Relaxed structures from a DFT study of interstitial F at the coincidence interface of RuAl(110) with Si-terminated 3C-SiC(111)

They can include metastable forms and reference structures, such as a clean host or a free molecule. Learned potentials proposed many of the starting structures, and made any amorphous part.

A periodic cell (Al78C80FRu78Si80), relaxed in r2SCAN with the first 66 atoms held:
317
Lattice="-8.9482 8.4365 0 -5.9655 -12.6547 0 -0.5415 -0.1772 22.9711" pbc="T T T"
Si -8.289 -10.577 20.204
Si -5.266 -9.76 20.234
Si -10.53 -8.459 20.198
Si -4.512 -6.818 20.2
Si -12.781 -6.377 20.186
Si -9.772 -5.571 20.23
Si -6.78 -4.674 20.187
Si -14.988 -4.277 20.176
Si -3.815 -3.89 20.176
Si -11.979 -3.455 20.225
Si -9.026 -2.583 20.207
Si -6.049 -1.75 20.206
Si -3.044 -0.958 20.249
Si -11.249 -0.465 20.199
Si -8.294 0.38 20.213
Si -5.274 1.254 20.211
Si -10.504 2.497 20.154
Si -7.533 3.328 20.23
Si -9.776 5.386 20.202
Si -7.515 -7.658 20.253
C -7.003 -9.369 20.807
C -9.242 -7.257 20.842
C -3.278 -5.556 20.793
C -11.516 -5.171 20.834
C -8.513 -4.281 20.769
C -5.529 -3.414 20.829
C -2.553 -2.675 20.818
C -10.742 -2.168 20.755
C -12.961 -0.067 20.777
C -10.011 0.809 20.804
C -7.011 1.589 20.839
C -9.258 3.713 20.79
C -6.299 4.602 20.774
C -8.579 6.693 20.828
C -6.235 -6.356 20.936
C -13.73 -3.068 20.883
C -7.768 -1.312 20.882
C -4.812 -0.457 20.858
C -1.851 0.372 20.894
C -4.04 2.533 20.858
Ru -6.372 -0.106 22.499
Ru -6.388 -4.475 22.636
Ru -15.377 -4.432 22.608
Ru -3.488 -0.151 22.619
Ru -9.481 -8.559 22.699
Ru -6.478 -8.618 22.744
Ru -3.326 -4.41 22.695
Ru -9.369 -4.341 22.678
Ru -9.439 -0.077 22.74
Al -11.008 1.851 22.734
Al -10.937 -6.439 22.801
Ru -12.351 -4.352 22.76
Al -4.968 -2.362 22.795
Al -2.024 -2.256 22.817
Al -10.909 -2.214 22.808
Al -7.884 -2.237 22.832
Al -7.847 1.945 22.787
Ru -6.439 4.141 22.818
Al -7.944 6.161 22.79
Al -7.885 -10.7 22.891
Al -7.975 -6.51 22.857
Al -4.991 -6.472 22.894
Al -13.923 -2.303 22.874
Ru -12.575 -0.149 22.872
Al -4.851 2.02 22.853
Ru -9.382 3.953 22.886
Al -7.372 -4.176 1.826
Al -4.392 -4.197 1.833
Ru -5.881 -2.077 1.832
Al -4.422 0.028 1.844
Ru -5.879 2.137 1.849
Ru -8.902 2.191 1.815
Ru -8.884 6.33 1.833
Ru -5.905 -10.536 1.906
Al -10.323 -8.402 1.901
Al -7.418 -8.401 1.857
Ru -11.86 -6.293 1.894
Ru -8.9 -6.261 1.886
Ru -5.92 -6.294 1.926
Al -13.359 -4.194 1.894
Al -10.404 -4.161 1.907
Ru -11.874 -2.051 1.886
Ru -8.87 -2.077 1.855
Ru -2.934 -2.055 1.858
Al -10.333 0.028 1.899
Al -7.376 0.036 1.854
Al -1.396 0.008 1.876
Ru -11.868 2.114 1.9
Ru -2.895 2.105 1.9
Al -10.456 4.264 1.949
Al -4.479 -8.41 1.979
Al -7.351 4.258 1.984
Ru -5.898 0.037 3.945
Al -7.375 -10.525 4.026
Ru -8.869 -8.407 3.98
Ru -5.933 -8.409 4.008
Al -10.375 -6.287 4.004
Al -7.404 -6.282 4.006
Al -4.416 -6.295 4.027
Ru -14.847 -4.197 3.985
Ru -11.882 -4.183 3.993
Ru -8.879 -4.168 3.963
Ru -5.895 -4.172 3.954
Ru -2.948 -4.18 3.997
Al -13.363 -2.069 4.028
Al -10.383 -2.062 3.989
Al -7.387 -2.061 3.976
Al -4.4 -2.066 3.993
Al -1.428 -2.081 3.992
Ru -11.867 0.047 4.005
Ru -2.902 0.026 3.968
Ru -8.882 0.053 3.965
Al -4.403 2.138 3.992
Al -10.376 2.151 4.002
Al -7.412 2.151 3.968
Ru -8.904 4.253 3.992
Ru -5.882 4.251 3.99
Al -7.408 6.351 3.99
Al -7.398 -4.164 6.048
Al -4.379 0.031 6.024
Al -10.37 -8.396 6.066
Al -7.389 -8.407 6.099
Al -4.436 -8.388 6.087
Ru -11.888 -6.275 6.095
Ru -8.871 -6.28 6.097
Ru -5.917 -6.286 6.135
Al -13.379 -4.169 6.099
Al -10.371 -4.169 6.051
Al -4.417 -4.178 6.099
Ru -11.872 -2.05 6.134
Ru -8.901 -2.05 6.084
Ru -5.89 -2.072 6.085
Ru -2.9 -2.079 6.141
Al -7.403 0.049 6.051
Al -1.421 0.031 6.101
Al -10.38 0.06 6.084
Ru -2.907 2.129 6.1
Ru -11.874 2.169 6.135
Ru -8.897 2.166 6.118
Ru -5.915 2.15 6.066
Al -10.385 4.26 6.107
Al -7.408 4.261 6.06
Ru -8.893 6.36 6.137
Ru -5.899 -10.51 6.154
Al -10.359 -6.281 8.142
Ru -8.897 -4.168 8.137
Al -7.404 -2.059 8.12
Ru -5.826 0.024 8.071
Al -4.439 2.164 8.108
Ru -5.928 4.296 8.142
Al -7.406 -10.522 8.233
Ru -8.884 -8.404 8.156
Ru -5.912 -8.362 8.238
Ru -14.862 -4.203 8.236
Ru -11.851 -4.166 8.159
Ru -5.942 -4.216 8.182
Al -4.397 -2.114 8.229
Al -10.396 -2.021 8.226
Ru -2.931 -0.004 8.222
Ru -11.918 0.108 8.192
Ru -8.893 0.091 8.199
Al -7.364 2.167 8.194
Ru -8.874 4.303 8.221
Al -7.425 -6.3 8.266
Al -4.437 -6.266 8.277
Ru -2.917 -4.163 8.259
Al -13.342 -2.053 8.269
Al -1.424 -2.066 8.325
Al -10.385 2.191 8.272
Al -7.402 6.407 8.271
Al -7.156 0.038 10.024
Al -10.409 -8.391 10.099
Al -10.514 0.116 10.141
Al -7.448 -8.479 10.185
Al -7.512 -4.191 10.183
Al -4.526 -4.189 10.153
Al -13.255 -4.095 10.179
Al -10.316 -4.06 10.191
Al -10.284 4.27 10.207
Al -7.351 4.345 10.189
Al -4.451 -8.418 10.262
Ru -11.809 -6.263 10.345
Ru -8.838 -2.058 10.276
Ru -5.977 -2.101 10.255
Al -4.437 -0.09 10.254
Al -1.501 0.064 10.251
Ru -5.776 2.133 10.317
Ru -2.997 2.124 10.33
Ru -5.895 -10.527 10.36
Ru -9.05 -6.276 10.358
Ru -11.825 -2.032 10.448
Ru -8.813 2.274 10.405
Ru -11.98 2.229 10.632
Ru -6.082 -6.282 10.824
Ru -8.827 6.577 10.781
Ru -2.907 -2.287 10.855
F -8.364 0.286 11.392
Si -10.409 2.424 12.523
Si -8.298 -10.548 12.594
Si -5.356 -9.779 12.579
Si -4.501 -6.839 12.602
Si -12.733 -6.396 12.55
Si -9.745 -5.53 12.573
Si -15.007 -4.198 12.618
Si -3.847 -3.792 12.649
Si -11.995 -3.305 12.61
Si -9.031 -2.581 12.632
Si -6.051 -1.686 12.589
Si -11.312 -0.604 12.614
Si -5.354 1.313 12.601
Si -7.619 3.25 12.588
Si -10.565 -8.516 12.661
Si -7.588 -7.593 12.652
Si -6.778 -4.647 12.681
Si -3.122 -0.777 12.703
Si -9.811 5.438 12.659
C -3.272 -5.52 13.14
Si -8.301 0.335 13.076
C -6.277 -6.369 13.206
C -11.506 -5.074 13.192
C -2.587 -2.524 13.216
C -6.348 4.555 13.246
C -8.521 6.714 13.171
C -7.067 -9.288 13.283
C -9.316 -7.228 13.288
C -8.515 -4.27 13.295
C -5.545 -3.394 13.305
C -13.747 -2.997 13.305
C -4.844 -0.395 13.294
C -13.028 -0.084 13.271
C -1.82 0.417 13.289
C -10.063 0.745 13.321
C -4.069 2.493 13.341
C -9.318 3.76 13.292
C -10.721 -2.184 13.403
C -7.764 -1.35 13.388
C -7.077 1.635 13.387
Si -3.299 -5.546 15.109
Si -11.517 -5.101 15.119
Si -6.317 4.586 15.146
Si -8.538 6.701 15.129
Si -7.058 -9.31 15.169
Si -9.292 -7.224 15.178
Si -6.285 -6.384 15.154
Si -8.531 -4.27 15.177
Si -5.552 -3.412 15.18
Si -13.758 -2.996 15.173
Si -2.596 -2.553 15.159
Si -10.758 -2.168 15.23
Si -4.824 -0.427 15.179
Si -13.023 -0.07 15.157
Si -1.826 0.4 15.176
Si -10.062 0.781 15.21
Si -7.045 1.661 15.245
Si -4.057 2.495 15.205
Si -9.301 3.751 15.164
Si -7.778 -1.34 15.252
C -5.033 -5.123 15.743
C -11.042 4.179 15.748
C -6.545 -11.004 15.797
C -8.777 -8.899 15.828
C -5.796 -8.066 15.792
C -11.034 -6.795 15.767
C -8.02 -5.969 15.781
C -13.261 -4.701 15.76
C -10.264 -3.871 15.819
C -7.273 -3.027 15.836
C -4.312 -2.135 15.787
C -12.507 -1.747 15.812
C -1.327 -1.315 15.76
C -9.516 -0.898 15.843
C -6.543 -0.042 15.848
C -3.555 0.798 15.824
C -11.787 1.212 15.778
C -8.804 2.062 15.809
C -5.796 2.917 15.823
C -8.049 5.012 15.769
Si -6.543 -11.004 17.685
Si -8.776 -8.894 17.71
Si -5.79 -8.073 17.698
Si -11.029 -6.798 17.67
Si -8.023 -5.969 17.689
Si -5.04 -5.126 17.657
Si -13.258 -4.696 17.664
Si -10.268 -3.862 17.706
Si -7.28 -3.012 17.708
Si -4.308 -2.153 17.686
Si -12.503 -1.744 17.695
Si -1.327 -1.325 17.679
Si -9.522 -0.891 17.709
Si -6.539 -0.036 17.722
Si -3.555 0.799 17.707
Si -11.771 1.205 17.674
Si -8.784 2.056 17.692
Si -5.793 2.921 17.699
Si -11.032 4.167 17.659
Si -8.042 5.003 17.674
C -8.274 -10.598 18.323
C -5.283 -9.773 18.321
C -10.513 -8.475 18.302
C -7.508 -7.641 18.34
C -4.549 -6.804 18.303
C -12.773 -6.382 18.29
C -9.766 -5.557 18.319
C -6.766 -4.711 18.298
C -15.002 -4.27 18.29
C -3.813 -3.852 18.276
C -12.013 -3.447 18.312
C -9.006 -2.589 18.318
C -6.035 -1.737 18.325
C -3.061 -0.903 18.336
C -11.255 -0.476 18.295
C -8.275 0.368 18.326
C -5.282 1.23 18.329
C -10.525 2.472 18.272
C -7.531 3.309 18.312
C -9.777 5.419 18.287

A slab (Al78C80FRu78Si80, net moment 11.2 μB), relaxed in r2SCAN with the first 66 atoms held:
317
Lattice="-8.9482 8.4365 0 -5.9655 -12.6547 0 0 0 33.66" pbc="T T F"
Si -3.815 -3.89 14.043
Si -0.074 -0.059 14.044
Si -10.504 2.497 14.022
Si -5.266 -9.76 14.102
Si -7.515 -7.658 14.121
Si -4.512 -6.818 14.068
Si -9.772 -5.571 14.098
Si -6.78 -4.674 14.054
Si -11.979 -3.455 14.092
Si -9.026 -2.583 14.074
Si -6.049 -1.75 14.074
Si -3.044 -0.958 14.117
Si -11.249 -0.465 14.066
Si -8.294 0.38 14.081
Si -5.274 1.254 14.079
Si -2.323 2.077 14.072
Si -7.533 3.328 14.097
Si -4.564 4.195 14.066
Si -9.776 5.386 14.07
Si -6.815 6.277 14.053
C -4.012 -8.504 14.644
C -8.513 -4.281 14.636
C -10.742 -2.168 14.622
C -6.299 4.602 14.642
C -7.003 -9.369 14.675
C -9.242 -7.257 14.709
C -3.278 -5.556 14.661
C -11.516 -5.171 14.701
C -5.529 -3.414 14.696
C -2.553 -2.675 14.686
C -7.768 -1.312 14.749
C -4.812 -0.457 14.726
C -10.011 0.809 14.672
C -7.011 1.589 14.706
C -4.04 2.533 14.726
C -9.258 3.713 14.658
C -8.579 6.693 14.696
C -6.235 -6.356 14.803
C -13.73 -3.068 14.751
C -1.851 0.372 14.762
Ru -6.372 -0.106 16.366
Ru -6.388 -4.475 16.504
Ru -9.369 -4.341 16.546
Ru -3.488 -0.151 16.487
Ru -0.463 -0.214 16.475
Ru -9.481 -8.559 16.567
Ru -6.478 -8.618 16.611
Ru -12.351 -4.352 16.628
Ru -3.326 -4.41 16.563
Ru -9.439 -0.077 16.608
Al -11.008 1.851 16.601
Al -7.975 -6.51 16.725
Al -10.937 -6.439 16.668
Al -4.968 -2.362 16.663
Al -13.923 -2.303 16.742
Al -2.024 -2.256 16.685
Al -10.909 -2.214 16.676
Al -7.884 -2.237 16.699
Ru -12.575 -0.149 16.739
Al -7.847 1.945 16.654
Al -4.851 2.02 16.721
Ru -6.439 4.141 16.685
Al -7.944 6.161 16.658
Al -7.885 -10.7 16.758
Al -4.991 -6.472 16.762
Ru -9.382 3.953 16.754
F -8.314 0.394 4.919
Si -5.338 -9.701 6.505
Si -7.564 -7.611 6.519
Si -4.592 -6.765 6.511
Si -9.778 -5.51 6.521
Si -6.808 -4.667 6.522
Si -3.834 -3.813 6.506
Si -9.026 -2.558 6.514
Si -6.059 -1.707 6.511
Si -3.093 -0.866 6.515
Si -11.297 -0.421 6.507
Si -0.131 -0.042 6.513
Si -8.302 0.4 6.521
Si -5.318 1.242 6.514
Si -2.344 2.081 6.516
Si -10.545 2.512 6.501
Si -7.566 3.35 6.508
Si -4.574 4.193 6.52
Si -9.809 5.456 6.513
Si -6.838 6.285 6.515
Si -12.041 -3.396 6.852
C -7.062 -9.308 7.131
C -4.078 -8.463 7.123
C -9.297 -7.197 7.139
C -6.317 -6.359 7.14
C -3.332 -5.514 7.111
C -11.534 -5.099 7.106
C -8.545 -4.247 7.136
C -5.566 -3.403 7.127
C -13.781 -2.98 7.094
C -2.586 -2.558 7.128
C -10.782 -2.134 7.098
C -7.801 -1.28 7.123
C -4.819 -0.448 7.138
C -1.841 0.392 7.141
C -10.026 0.811 7.113
C -7.065 1.649 7.115
C -4.071 2.503 7.137
C -9.297 3.767 7.124
C -6.31 4.608 7.126
C -8.556 6.716 7.134
Si -7.054 -9.307 9.033
Si -4.073 -8.467 9.029
Si -9.287 -7.205 9.039
Si -6.307 -6.364 9.038
Si -3.326 -5.519 9.013
Si -8.535 -4.255 9.042
Si -5.556 -3.409 9.027
Si -2.583 -2.567 9.028
Si -7.787 -1.298 9.028
Si -4.814 -0.454 9.036
Si -1.84 0.384 9.039
Si -10.036 0.813 9.019
Si -7.05 1.654 9.022
Si -4.066 2.498 9.038
Si -9.293 3.757 9.022
Si -6.312 4.6 9.027
Si -8.555 6.705 9.038
Si -11.528 -5.102 9.067
Si -13.776 -2.983 9.06
Si -10.774 -2.139 9.064
C -6.555 -11.005 9.649
C -11.028 -6.79 9.649
C -5.056 -5.104 9.64
C -13.27 -4.681 9.648
C -2.078 -4.262 9.637
C -7.289 -2.99 9.649
C -12.514 -1.73 9.647
C -9.524 -0.883 9.637
C -11.769 1.224 9.632
C -8.784 2.065 9.64
C -5.803 2.911 9.643
C -8.043 5.014 9.648
C -8.781 -8.895 9.662
C -5.801 -8.059 9.659
C -8.041 -5.947 9.663
C -10.274 -3.839 9.661
C -4.313 -2.146 9.655
C -1.337 -1.307 9.659
C -6.545 -0.036 9.656
C -3.565 0.803 9.665
Si -5.049 -5.112 11.534
Si -2.075 -4.268 11.533
Si -7.284 -2.995 11.55
Si -9.524 -0.885 11.545
Si -11.763 1.212 11.534
Si -8.776 2.057 11.54
Si -5.798 2.915 11.545
Si -6.545 -11.003 11.556
Si -8.778 -8.89 11.566
Si -5.79 -8.066 11.566
Si -11.029 -6.794 11.555
Si -8.032 -5.955 11.564
Si -13.264 -4.684 11.553
Si -10.27 -3.843 11.576
Si -4.31 -2.156 11.553
Si -12.502 -1.734 11.561
Si -1.335 -1.32 11.559
Si -6.543 -0.034 11.558
Si -3.561 0.801 11.565
Si -8.044 5.001 11.55
C -3.81 -3.849 12.146
C -11.251 -0.473 12.144
C -10.515 2.471 12.134
C -5.283 -9.77 12.177
C -7.514 -7.635 12.197
C -4.547 -6.798 12.163
C -9.774 -5.544 12.183
C -6.776 -4.695 12.159
C -12.014 -3.436 12.172
C -9.008 -2.576 12.165
C -6.039 -1.73 12.176
C -3.068 -0.897 12.201
C -0.092 -0.046 12.161
C -8.276 0.367 12.166
C -5.287 1.23 12.178
C -2.311 2.06 12.176
C -7.527 3.307 12.169
C -4.55 4.177 12.153
C -9.775 5.423 12.16
C -6.809 6.278 12.155
Ru -6.447 -10.722 18.744
Al -7.957 -8.583 18.705
Ru -12.399 -6.477 18.741
Ru -3.459 -6.504 18.741
Ru -9.441 -6.444 18.728
Al -13.895 -4.377 18.742
Al -7.914 -4.359 18.678
Al -4.936 -4.378 18.679
Ru -9.408 -2.26 18.696
Ru -6.423 -2.257 18.67
Ru -12.41 -2.235 18.726
Ru -3.475 -2.238 18.698
Al -10.872 -0.155 18.744
Al -4.962 -0.153 18.696
Al -1.944 -0.173 18.728
Al -7.914 -0.146 18.703
Ru -3.437 1.928 18.742
Ru -9.437 2 18.668
Ru -6.419 1.954 18.695
Al -4.901 4.069 18.748
Ru -9.422 6.148 18.678
Al -5.021 -8.593 18.825
Ru -6.464 -6.477 18.766
Al -10.94 -4.345 18.759
Al -10.987 4.079 18.791
Al -7.886 4.073 18.831
Ru -9.41 -8.589 20.84
Al -10.912 -6.474 20.849
Ru -9.416 -4.357 20.834
Ru -6.44 -4.361 20.813
Ru -3.485 -4.369 20.842
Al -13.9 -2.259 20.849
Al -10.907 -2.253 20.83
Al -7.924 -2.252 20.816
Al -4.957 -2.254 20.826
Al -1.97 -2.266 20.822
Ru -3.46 -0.16 20.834
Ru -0.471 -0.165 20.834
Ru -9.411 -0.139 20.825
Ru -6.439 -0.148 20.814
Al -10.907 1.962 20.832
Al -7.936 1.964 20.814
Al -4.944 1.953 20.841
Ru -9.432 4.067 20.849
Al -7.931 6.166 20.834
Al -7.93 -10.715 20.86
Ru -6.474 -8.594 20.869
Al -7.95 -6.468 20.853
Al -4.955 -6.485 20.856
Ru -12.411 -4.371 20.852
Ru -12.401 -0.146 20.855
Ru -6.417 4.061 20.859
Al -10.908 -4.365 22.946
Al -7.927 -4.366 22.94
Al -4.962 -4.37 22.948
Ru -9.419 -2.256 22.947
Ru -6.443 -2.257 22.948
Ru -3.461 -2.263 22.948
Al -4.952 -0.152 22.939
Al -1.968 -0.155 22.944
Al -10.908 -0.148 22.942
Al -7.928 -0.147 22.937
Al -10.921 4.066 22.945
Al -7.93 4.068 22.945
Ru -6.439 -10.7 22.965
Al -7.943 -8.589 22.972
Al -4.953 -8.586 22.952
Ru -12.407 -6.477 22.959
Ru -9.425 -6.474 22.964
Ru -6.447 -6.478 22.961
Ru -3.456 -6.477 22.958
Al -13.902 -4.371 22.952
Ru -12.404 -2.259 22.955
Ru -9.421 1.96 22.95
Ru -6.441 1.958 22.951
Ru -3.46 1.955 22.96
Al -4.938 4.069 22.957
Ru -9.427 6.173 22.951
Ru -12.404 -4.367 25.043
Ru -9.421 -4.367 25.044
Ru -6.443 -4.368 25.046
Ru -3.458 -4.368 25.041
Ru -9.423 -0.151 25.039
Ru -6.442 -0.151 25.041
Ru -3.461 -0.152 25.043
Ru -0.479 -0.151 25.046
Ru -12.405 -0.149 25.044
Ru -9.423 4.068 25.043
Ru -6.443 4.069 25.045
Al -7.934 -10.696 25.064
Ru -9.427 -8.587 25.058
Ru -6.44 -8.588 25.054
Al -10.915 -6.477 25.065
Al -7.933 -6.478 25.066
Al -4.952 -6.477 25.06
Al -13.896 -2.26 25.063
Al -10.911 -2.259 25.056
Al -7.931 -2.259 25.054
Al -4.952 -2.261 25.053
Al -1.97 -2.259 25.055
Al -10.913 1.959 25.057
Al -7.931 1.959 25.055
Al -4.952 1.958 25.059
Al -7.934 6.179 25.059
Al -7.932 -8.586 27.139
Al -4.946 -8.586 27.133
Al -13.897 -4.367 27.127
Al -10.914 -4.369 27.128
Al -7.933 -4.37 27.132
Al -4.948 -4.369 27.128
Al -10.912 -0.151 27.126
Al -7.933 -0.152 27.126
Al -4.952 -0.15 27.128
Al -1.969 -0.149 27.129
Ru -9.423 1.96 27.149
Al -10.916 4.07 27.126
Al -7.934 4.069 27.128
Al -4.955 4.067 27.136
Ru -6.44 -10.694 27.158
Ru -12.41 -6.478 27.155
Ru -9.426 -6.478 27.16
Ru -6.439 -6.476 27.159
Ru -3.456 -6.478 27.151
Ru -12.403 -2.26 27.153
Ru -9.422 -2.26 27.152
Ru -6.441 -2.26 27.151
Ru -3.461 -2.259 27.151
Ru -6.444 1.956 27.152
Ru -3.46 1.959 27.158
Ru -9.426 6.179 27.151
